Relaxed structures: Fddd Sc2S3(001) on F-43m CdTe(110)

3 cells of Sc2S3(001) on 4 of CdTe(110), with [110] along [001]; the film is strained by +2.7% and +2.1% in the plane and −0.9% along its normal. The learned potential PET-MAD placed the film on the substrate, for up to three pairs of terminations. DFT then relaxed up to 6 Å on each side of the interface, with the rest of the substrate held and the rest of the film rigid, and the same atoms of each slab alone.

The interface (40 Cd, 72 S, 48 Sc and 40 Te atoms), relaxed in r2SCAN+rVV10:
200
Lattice="0 6.5269 0 -18.4609 0 0 0 0 57.6" pbc="T T F"
Te -13.848 5.041 7.191
Te -9.233 5.041 7.191
Te -4.618 5.041 7.191
Te -0.002 5.041 7.191
Cd -16.157 3.733 7.998
Cd -11.542 3.733 7.998
Cd -6.927 3.733 7.998
Cd -2.311 3.733 7.998
Cd -13.847 6.459 9.611
Cd -9.231 6.459 9.611
Cd -4.616 6.459 9.611
Cd -0.001 6.459 9.611
Te -16.156 1.579 9.74
Te -11.541 1.579 9.74
Te -6.926 1.579 9.74
Te -2.31 1.579 9.74
Cd -16.153 3.264 12.002
Cd -11.538 3.264 12.002
Cd -6.923 3.264 12.002
Cd -2.308 3.264 12.002
Te -13.846 4.895 12.002
Te -9.23 4.895 12.002
Te -4.615 4.895 12.002
Te 0 4.895 12.002
Cd -13.846 0 14.31
Cd -9.23 0 14.31
Cd -4.615 0 14.31
Cd 0 0 14.31
Te -16.153 1.632 14.31
Te -11.538 1.632 14.31
Te -6.923 1.632 14.31
Te -2.308 1.632 14.31
Cd -16.153 3.264 16.617
Cd -11.538 3.264 16.617
Cd -6.923 3.264 16.617
Cd -2.308 3.264 16.617
Te -13.846 4.895 16.617
Te -9.23 4.895 16.617
Te -4.615 4.895 16.617
Te 0 4.895 16.617
Cd -13.846 0 18.925
Cd -9.23 0 18.925
Cd -4.615 0 18.925
Cd 0 0 18.925
Te -16.153 1.632 18.925
Te -11.538 1.632 18.925
Te -6.923 1.632 18.925
Te -2.308 1.632 18.925
Cd -16.153 3.264 21.232
Cd -11.538 3.264 21.232
Cd -6.923 3.264 21.232
Cd -2.308 3.264 21.232
Te -13.846 4.895 21.232
Te -9.23 4.895 21.232
Te -4.615 4.895 21.232
Te 0 4.895 21.232
Cd -13.846 0 23.54
Cd -9.23 0 23.54
Cd -4.615 0 23.54
Cd 0 0 23.54
Te -16.153 1.632 23.54
Te -11.538 1.632 23.54
Te -6.923 1.632 23.54
Te -2.308 1.632 23.54
Cd -16.193 3.408 25.643
Cd -6.964 3.512 25.599
Te -13.786 4.779 25.686
Te -4.546 4.89 25.835
Te -0.046 4.934 25.924
Cd -2.325 3.114 25.991
Cd -11.462 3.168 25.962
Te -9.269 5.029 26.01
Cd -18.133 0.629 27.696
Cd -14.282 6.333 27.871
Te -11.793 1.253 27.992
Te -6.689 2.061 27.97
Cd -9.089 0.629 28.067
Te -15.851 2.114 28.059
Te -2.358 1.311 28.243
Cd -4.813 6.455 28.151
S -5.869 5.662 30.4
Sc -13.38 1.703 30.514
S -2.612 4.055 30.493
S -14.854 6.066 30.454
S -18.125 1.507 30.604
S -8.885 1.576 30.634
Sc -7.241 3.526 30.55
S -11.928 3.762 30.575
Sc -1.309 6.152 30.631
Sc -7.339 0.402 32.221
S -11.97 0.604 32.246
S -14.941 2.663 32.232
Sc -1.135 2.812 32.188
S -8.749 4.717 32.183
Sc -13.423 4.873 32.202
S -18.151 4.996 32.212
Sc -16.524 0.539 32.254
S -5.778 2.631 32.264
Sc -10.441 2.706 32.306
Sc -4.189 4.843 32.256
S -2.738 0.547 32.351
S -18.176 1.602 34.022
S -8.732 1.597 34.037
S -2.594 3.849 34.03
S -5.867 5.86 34.003
S -14.897 6.008 34.012
Sc -13.472 1.612 34.089
S -12.016 3.744 34.071
Sc -7.31 3.728 34.101
Sc -1.139 5.994 34.116
S -12.025 0.494 35.941
Sc -7.306 0.514 35.879
S -2.586 0.534 35.942
S -14.893 2.709 35.942
S -5.872 2.67 35.941
Sc -1.152 2.69 35.879
S -18.179 4.846 35.941
Sc -13.459 4.866 35.879
S -8.739 4.885 35.942
Sc -4.231 1.6 37.635
Sc -16.538 3.775 37.635
Sc -10.384 5.951 37.635
S -8.775 1.552 37.704
S -18.144 1.651 37.703
S -2.621 3.728 37.704
S -11.99 3.826 37.703
S -14.929 5.903 37.704
S -5.837 6.002 37.703
Sc -13.459 1.603 37.771
Sc -7.305 3.778 37.771
Sc -1.151 5.954 37.771
S -11.904 0.409 39.466
Sc -7.306 0.515 39.527
S -2.708 0.622 39.464
S -5.751 2.585 39.466
Sc -1.153 2.691 39.527
S -15.015 2.798 39.464
S -18.058 4.76 39.466
Sc -13.46 4.866 39.527
S -8.861 4.973 39.464
Sc -4.23 1.601 41.345
Sc -16.537 3.776 41.345
Sc -10.384 5.952 41.345
S -8.826 1.495 41.409
S -18.094 1.71 41.409
S -2.673 3.671 41.409
S -11.94 3.886 41.409
S -14.98 5.847 41.409
S -5.786 6.061 41.409
Sc -16.536 0.513 43.1
Sc -10.383 2.688 43.1
Sc -4.229 4.864 43.1
S -11.852 0.464 43.171
Sc -7.308 0.511 43.239
S -2.76 0.562 43.169
S -5.698 2.639 43.171
S -15.067 2.737 43.169
Sc -1.155 2.687 43.239
S -18.005 4.815 43.171
Sc -13.462 4.862 43.239
S -8.914 4.913 43.169
S -17.971 1.621 44.932
S -8.95 1.582 44.931
S -11.818 3.796 44.932
S -2.796 3.757 44.931
S -15.103 5.933 44.931
S -5.664 5.972 44.932
Sc -4.229 1.6 44.994
Sc -16.537 3.775 44.994
Sc -10.383 5.951 44.994
Sc -16.538 0.513 46.744
Sc -10.384 2.689 46.744
Sc -4.231 4.865 46.744
S -2.798 0.474 46.868
S -11.815 0.556 46.867
S -15.105 2.65 46.868
S -5.661 2.732 46.867
S -8.951 4.825 46.868
S -17.968 4.907 46.867
S -18.07 1.57 48.582
S -8.86 1.633 48.582
S -11.916 3.746 48.582
S -2.706 3.809 48.582
S -5.762 5.921 48.582
S -15.014 5.984 48.582
Sc -13.466 1.602 48.67
Sc -4.232 1.605 48.717
Sc -16.539 3.78 48.717
Sc -7.312 3.777 48.67
Sc -10.386 5.956 48.717
Sc -1.158 5.953 48.67
Sc -16.541 0.517 50.157
Sc -10.387 2.693 50.157
Sc -4.233 4.869 50.157
S -2.804 0.325 50.417
S -11.816 0.705 50.414
S -15.112 2.5 50.417
S -5.662 2.88 50.414
S -8.958 4.676 50.417
S -17.97 5.056 50.414

The strained slab of Fddd Sc2S3(001) alone (72 S and 48 Sc atoms), relaxed in r2SCAN+rVV10:
120
Lattice="0 6.5269 0 -18.4609 0 0 0 0 33.6" pbc="T T F"
S -18.177 1.414 6.826
S -8.734 1.787 6.827
S -12.023 3.589 6.826
S -2.58 3.963 6.827
S -5.869 5.765 6.826
S -14.887 6.139 6.827
Sc -13.456 1.601 7.076
Sc -7.303 3.777 7.076
Sc -1.149 5.953 7.077
Sc -7.301 0.514 8.521
Sc -1.148 2.689 8.521
Sc -13.455 4.865 8.521
Sc -16.533 0.513 8.571
Sc -10.379 2.689 8.572
Sc -4.226 4.864 8.571
S -11.933 0.547 8.657
S -2.67 0.478 8.659
S -14.977 2.654 8.659
S -5.78 2.723 8.658
S -8.824 4.829 8.659
S -18.087 4.899 8.658
S -18.174 1.565 10.373
S -8.734 1.636 10.373
S -12.02 3.741 10.373
S -2.58 3.812 10.373
S -5.867 5.916 10.373
S -14.887 5.987 10.373
Sc -13.454 1.6 10.502
Sc -7.301 3.776 10.502
Sc -1.147 5.952 10.502
Sc -7.299 0.513 12.243
Sc -1.145 2.689 12.243
Sc -13.453 4.864 12.243
S -12.019 0.493 12.305
S -2.579 0.533 12.306
S -14.886 2.708 12.306
S -5.865 2.669 12.305
S -18.172 4.844 12.305
S -8.733 4.884 12.306
Sc -4.224 1.599 13.999
Sc -16.532 3.774 13.999
Sc -10.378 5.95 13.999
S -18.137 1.65 14.067
Sc -13.452 1.601 14.135
S -8.768 1.551 14.068
S -2.615 3.727 14.068
S -11.984 3.825 14.067
Sc -7.298 3.777 14.135
S -14.922 5.902 14.068
S -5.83 6.001 14.067
Sc -1.145 5.953 14.135
S -11.898 0.408 15.83
S -2.701 0.621 15.828
S -5.744 2.584 15.83
S -15.009 2.797 15.828
S -18.052 4.759 15.83
S -8.855 4.972 15.828
Sc -7.3 0.514 15.891
Sc -1.146 2.69 15.891
Sc -13.453 4.865 15.891
Sc -4.224 1.6 17.709
Sc -16.531 3.775 17.709
Sc -10.377 5.951 17.709
S -8.82 1.494 17.773
S -18.087 1.709 17.773
S -2.666 3.67 17.773
S -11.934 3.885 17.773
S -14.974 5.846 17.773
S -5.78 6.06 17.773
Sc -16.53 0.512 19.464
S -11.845 0.462 19.535
S -2.753 0.561 19.533
S -5.692 2.638 19.535
S -15.061 2.736 19.533
Sc -10.376 2.687 19.464
S -17.999 4.814 19.535
S -8.907 4.912 19.533
Sc -4.223 4.863 19.464
Sc -7.302 0.51 19.603
Sc -1.148 2.686 19.603
Sc -13.455 4.861 19.603
S -17.965 1.62 21.296
S -8.943 1.581 21.294
S -11.811 3.795 21.296
S -2.79 3.756 21.294
S -15.097 5.932 21.294
S -5.658 5.971 21.296
Sc -4.223 1.599 21.358
Sc -16.53 3.774 21.358
Sc -10.377 5.95 21.358
Sc -16.531 0.512 23.108
Sc -10.378 2.688 23.108
Sc -4.224 4.864 23.108
S -2.791 0.473 23.232
S -11.808 0.555 23.231
S -15.099 2.649 23.232
S -5.655 2.731 23.231
S -8.945 4.824 23.232
S -17.962 4.906 23.231
S -18.063 1.569 24.945
S -8.853 1.632 24.946
S -11.909 3.745 24.945
S -2.7 3.808 24.946
S -5.756 5.92 24.945
S -15.007 5.983 24.946
Sc -13.459 1.601 25.034
Sc -7.306 3.776 25.034
Sc -1.152 5.952 25.034
Sc -4.226 1.604 25.081
Sc -16.533 3.779 25.081
Sc -10.379 5.955 25.081
Sc -16.534 0.516 26.521
Sc -10.381 2.692 26.521
Sc -4.227 4.867 26.521
S -2.798 0.323 26.781
S -11.809 0.704 26.778
S -15.105 2.499 26.781
S -5.656 2.879 26.778
S -8.951 4.675 26.781
S -17.963 5.055 26.778
